Relaxed surfaces of NaAgCdS2 (P2/m)

Miller indices refer to the conventional cell with roughly a = 7.3 Å, b = 4.2 Å, c = 6.9 Å, beta = 90.2°. A slab's termination, or an adsorbate's site, needn't be the most stable one. Unless it was free, the lattice is the bulk crystal's, which may come from another functional.

A (111) slab (8 Ag, 8 Cd, 8 Na and 16 S atoms), relaxed in r2SCAN+rVV10:
40
Lattice="8.1067 0 0 2.1369 8.1353 0 0 0 26.4129" pbc="T T F"
S 1.17 4.056 7.953
Cd 3.219 5.451 7.967
S 2.703 7.944 8.039
Ag 2.677 2.195 8.139
Na 7.109 2.28 8.132
Na 8.136 6.684 8.401
S 5.628 5.237 8.523
S 4.68 0.986 8.711
Cd 4.913 7.594 9.393
Ag 4.706 3.316 9.828
Ag 8.046 0.237 10.461
Cd 1.122 4.026 10.524
S 7.277 2.518 11.238
S 8.625 6.442 11.323
Na 4.935 0.804 11.626
Na 6.119 5.167 11.724
S 3.303 3.601 11.886
S 4.626 7.528 11.942
Ag 1.643 1.689 12.501
Cd 2.721 6.002 12.612
Cd 7.137 2.468 13.801
Ag 8.214 6.782 13.912
S 5.232 0.943 14.471
S 6.554 4.869 14.527
Na 3.739 3.304 14.689
Na 4.922 7.666 14.787
S 1.233 2.029 15.09
S 2.58 5.953 15.175
Cd 8.735 4.445 15.889
Ag 7.781 0.098 15.952
Ag 5.152 5.154 16.585
Cd 4.945 0.876 17.02
S 5.177 7.484 17.702
S 4.23 3.233 17.89
Na 1.721 1.787 18.012
Na 2.748 6.19 18.281
Ag 7.18 6.276 18.274
S 7.154 0.527 18.374
Cd 6.638 3.019 18.446
S 8.687 4.415 18.46

A (20-1) slab (8 Ag, 8 Cd, 8 Na and 16 S atoms), relaxed in r2SCAN+rVV10:
40
Lattice="4.1514 0 0 0 15.7418 0 0 0 26.7956" pbc="T T F"
S 0 5.875 8.003
Ag 0 12.418 8.096
Cd 2.076 4.453 8.236
S 2.076 13.783 8.285
Na 0 0.096 8.441
Na 2.076 7.864 8.531
S 0 9.876 8.698
S 2.076 2.06 8.768
Cd 2.076 11.102 9.499
Ag 0 2.917 9.952
Ag 0 5.974 10.527
Cd 2.076 14.088 10.814
S 0 15.458 11.434
S 2.076 7.371 11.491
Na 0 9.488 11.646
Na 2.076 1.657 11.936
S 2.076 11.685 11.95
S 0 3.719 12.295
Cd 2.076 5.098 12.761
Ag 0 12.989 12.837
Ag 0 -0.002 13.959
Cd 2.076 7.889 14.035
S 0 9.268 14.5
S 2.076 1.302 14.846
Na 2.076 11.33 14.859
Na 0 3.499 15.15
S 2.076 5.616 15.305
S 0 13.271 15.361
Cd 2.076 14.641 15.982
Ag 0 7.013 16.268
Ag 0 10.07 16.844
Cd 2.076 1.886 17.297
S 2.076 10.927 18.027
S 0 3.111 18.097
Na 2.076 5.123 18.264
Na 0 12.891 18.354
S 2.076 14.946 18.511
Cd 2.076 8.534 18.559
Ag 0 0.569 18.7
S 0 7.113 18.793

A (100) slab (8 Ag, 8 Cd, 8 Na and 16 S atoms), relaxed in r2SCAN+rVV10:
40
Lattice="6.963 0 0 0 8.3029 0 0 0 29.4508" pbc="T T F"
Na 6.946 6.227 7.845
S 1.832 4.265 8.406
S 1.832 8.189 8.406
Ag 4.083 0.511 9.149
Ag 4.083 3.641 9.149
Cd 1.456 2.076 9.525
Cd 2.636 6.227 9.81
S 5.238 6.227 9.949
S 5.747 2.076 9.968
Na 0.065 4.333 11.181
Na 0.065 8.121 11.181
S 1.88 2.076 12.115
Cd 4.437 2.076 12.188
S 1.842 6.227 12.258
Cd 4.446 6.227 12.407
S 5.388 0.028 13.475
S 5.388 4.123 13.475
Ag 2.479 0.052 13.625
Ag 2.479 4.099 13.625
Na 0.025 2.076 14.68
Na 0.013 6.227 14.771
Ag 4.522 4.204 15.826
Ag 4.522 8.251 15.826
S 1.613 4.179 15.976
S 1.613 8.275 15.976
Cd 2.556 2.076 17.044
S 5.159 2.076 17.193
Cd 2.564 6.227 17.263
S 5.121 6.227 17.336
Na 6.936 0.182 18.27
Na 6.936 3.97 18.27
S 1.763 2.076 19.502
S 1.254 6.227 19.483
Cd 4.365 2.076 19.641
Cd 5.545 6.227 19.926
Ag 2.918 4.662 20.302
Ag 2.918 7.792 20.302
S 5.169 0.113 21.045
S 5.169 4.038 21.045
Na 0.055 2.076 21.606

A (112) slab (10 Ag, 10 Cd, 10 Na and 20 S atoms), relaxed in r2SCAN+rVV10 with the first 20 atoms held:
50
Lattice="8.4113 0 0 -4.1085 10.027 0 0 0 27.3563" pbc="T T F"
S 0.24 9.915 12.01
S 4.344 9.74 12.108
Ag 2.099 1.138 12.312
Cd 6.487 1.329 12.264
Na -1.941 7.794 12.425
Na 2.264 7.794 12.425
Ag 6.539 4.423 12.537
Cd 2.15 4.232 12.585
S 0.184 5.848 12.741
S 4.289 5.674 12.839
S 2.299 2.486 14.517
S 6.404 2.311 14.615
Ag 0.05 3.736 14.819
Cd 4.438 3.927 14.771
Na 0.118 0.365 14.932
Na 4.324 0.365 14.932
Ag 4.49 7.021 15.044
Cd 0.101 6.83 15.092
S -1.865 8.446 15.249
S 2.24 8.272 15.347
S 4.286 0.741 7.576
Na 6.607 2.249 7.636
S -0.034 0.175 7.817
Cd 1.953 9.15 8.104
Ag -1.644 9.241 8.232
S -1.991 7.054 9.491
S 2.294 7.083 9.451
Ag 0.432 1.599 9.85
Na 0.067 5.11 9.941
Cd 4.411 8.529 9.866
Cd 4.126 1.581 9.978
Na 4.399 5.144 10.013
S 2.228 3.269 10.245
Ag 0.123 8.173 10.221
S 6.378 3.014 10.3
S 0.254 5.117 17.006
Ag 2.225 10.015 17.144
S 4.395 4.911 17.171
Na 2.205 2.977 17.37
Na 6.577 3.056 17.439
Ag -1.947 6.46 17.385
Cd 2.391 6.56 17.364
Cd -1.975 9.623 17.517
S 0.135 1.117 17.763
S 4.247 0.943 18.101
Ag 4.004 9.114 19.109
Cd 0.42 8.742 19.325
S -1.922 7.906 19.513
Na 4.688 5.925 19.843
S 2.419 7.39 19.78
